Relaxed point defects in SrPd2Pt3 (P6/mmm)

Each is one defect in a periodic cell, named by the atoms that it adds and removes. Nearby atoms may have rearranged, and its site needn't be the most stable one. Unless it was free, the lattice is the bulk crystal's, which may come from another functional.

One Sr vacancy (Pd18Pt27Sr8), relaxed in r2SCAN:
53
Lattice="0 9.3617 0 8.1074 -4.6808 0 0 0 -13.1741" pbc="T T T"
Pt 4.054 -2.34 -11.041
Pt 6.753 -2.335 -10.963
Pt 2.708 0 -10.963
Pt 1.354 2.345 -10.963
Pt 4.054 2.34 -11.041
Pt 6.753 2.335 -10.963
Pt 0 4.681 -11.041
Pt 5.399 4.681 -10.963
Pt 1.354 7.016 -10.963
Sr 0 0 -8.857
Pd 5.386 -3.109 -8.785
Pd 2.722 -1.571 -8.785
Sr 5.405 0 -8.819
Pd 2.722 1.571 -8.785
Pd 0 3.143 -8.785
Pd 5.386 3.109 -8.785
Sr 2.702 4.681 -8.819
Pd 0 6.219 -8.785
Pt 4.054 -2.34 -6.587
Pt 6.758 -2.343 -6.587
Pt 2.699 0 -6.587
Pt 1.35 2.338 -6.587
Pt 4.054 2.34 -6.587
Pt 6.758 2.343 -6.587
Pt 0 4.681 -6.587
Pt 5.408 4.681 -6.587
Pt 1.35 7.024 -6.587
Pd 5.386 -3.109 -4.389
Pd 2.722 -1.571 -4.389
Sr 5.405 0 -4.355
Pd 2.722 1.571 -4.389
Pd 0 3.143 -4.389
Pd 5.386 3.109 -4.389
Sr 2.702 4.681 -4.355
Pd 0 6.219 -4.389
Sr 0 0 -4.317
Pt 6.753 -2.335 -2.211
Pt 2.708 0 -2.211
Pt 1.354 2.345 -2.211
Pt 6.753 2.335 -2.211
Pt 5.399 4.681 -2.211
Pt 1.354 7.016 -2.211
Pt 4.054 -2.34 -2.133
Pt 4.054 2.34 -2.133
Pt 0 4.681 -2.133
Pd 5.532 -3.194 0
Pd 2.575 -1.487 0
Sr 5.405 0 0
Pd 2.575 1.487 0
Pd 0 2.973 0
Pd 5.532 3.194 0
Sr 2.702 4.681 0
Pd 0 6.388 0

One Pd vacancy (Pd17Pt27Sr9), relaxed in r2SCAN:
53
Lattice="0 9.3617 0 8.1074 -4.6808 0 0 0 -13.1741" pbc="T T T"
Pt 6.774 -2.33 -11.014
Pt 2.707 0.002 -10.979
Pt 4.054 2.336 -10.979
Pt 6.76 2.343 -10.979
Pt 1.333 2.351 -11.014
Pt 0 4.66 -11.014
Pt 5.401 4.683 -10.979
Pt 1.348 7.024 -10.979
Pt 4.053 7.017 -10.979
Pd 5.412 -3.116 -8.783
Pd 2.702 -1.56 -8.781
Sr 5.403 0.001 -8.786
Pd 2.695 1.564 -8.783
Pd 0 3.121 -8.805
Pd 5.405 3.121 -8.781
Sr 2.704 4.682 -8.786
Pd 0 6.233 -8.783
Sr 0 9.359 -8.786
Pt 4.055 -2.339 -6.587
Pt 6.762 -2.337 -6.587
Pt 2.701 0 -6.587
Pt 1.345 2.344 -6.587
Pt 4.052 2.342 -6.587
Pt 6.756 2.339 -6.587
Pt 0 4.674 -6.587
Pt 5.407 4.681 -6.587
Pt 1.352 7.019 -6.587
Pd 5.412 -3.116 -4.391
Pd 2.702 -1.56 -4.393
Sr 5.403 0.001 -4.388
Pd 2.695 1.564 -4.391
Pd 0 3.121 -4.369
Pd 5.405 3.121 -4.393
Sr 2.704 4.682 -4.388
Pd 0 6.233 -4.391
Sr 0 9.359 -4.388
Pt 6.774 -2.33 -2.16
Pt 2.707 0.002 -2.196
Pt 4.054 2.336 -2.196
Pt 6.76 2.343 -2.196
Pt 1.333 2.351 -2.16
Pt 0 4.66 -2.16
Pt 5.401 4.683 -2.196
Pt 1.348 7.024 -2.196
Pt 4.053 7.017 -2.196
Pd 2.702 -1.56 0
Sr 5.53 -0.072 0
Sr 0 0.145 0
Pd 2.743 1.537 0
Pd 5.405 3.121 0
Sr 2.577 4.608 0
Pd 5.365 6.218 0
Pd 0 6.288 0

One Pt vacancy (Pd18Pt26Sr9), relaxed in r2SCAN:
53
Lattice="0 9.3617 0 8.1074 -4.6808 0 0 0 -13.1741" pbc="T T T"
Pd 2.702 -1.548 -13.121
Pd 2.702 1.548 -13.121
Pt 6.756 -2.34 -10.978
Pt 8.072 0 -10.978
Pt 6.756 2.34 -10.978
Pt 1.381 2.385 -10.978
Pt 4.024 2.385 -10.978
Pt 5.44 4.681 -10.978
Pt 1.381 6.977 -10.978
Pt 4.024 6.977 -10.978
Pd 5.404 -3.117 -8.779
Pd 2.702 -1.548 -8.836
Sr 0.002 0 -8.777
Sr 5.403 0 -8.777
Pd 2.702 1.548 -8.836
Pd 0.001 3.117 -8.779
Pd 5.404 3.117 -8.779
Sr 2.702 4.681 -8.754
Pd 0.001 6.244 -8.779
Pt 4.051 -2.327 -6.6
Pt 6.756 -2.34 -6.572
Pt 2.702 0 -6.618
Pt 1.354 2.327 -6.6
Pt 4.051 2.327 -6.6
Pt 6.756 2.34 -6.572
Pt 0.007 4.681 -6.583
Pt 5.398 4.681 -6.583
Pt 1.354 7.035 -6.6
Pd 2.702 -1.542 -4.391
Sr 5.422 0 -4.391
Pd 2.702 1.542 -4.391
Pd 0.031 3.111 -4.391
Pd 5.374 3.111 -4.391
Sr 2.702 4.681 -4.391
Sr 8.09 4.681 -4.391
Pd 0.031 6.251 -4.391
Pd 5.374 6.251 -4.391
Pt 4.051 -2.327 -2.183
Pt 6.756 -2.34 -2.211
Pt 2.702 0 -2.165
Pt 1.354 2.327 -2.183
Pt 4.051 2.327 -2.183
Pt 6.756 2.34 -2.211
Pt 0.007 4.681 -2.2
Pt 5.398 4.681 -2.2
Pt 1.354 7.035 -2.183
Pd 5.404 -3.117 -0.003
Sr 0.002 0 -0.006
Sr 5.403 0 -0.006
Pd 0.001 3.117 -0.003
Pd 5.404 3.117 -0.003
Sr 2.702 4.681 -0.029
Pd 0.001 6.244 -0.003
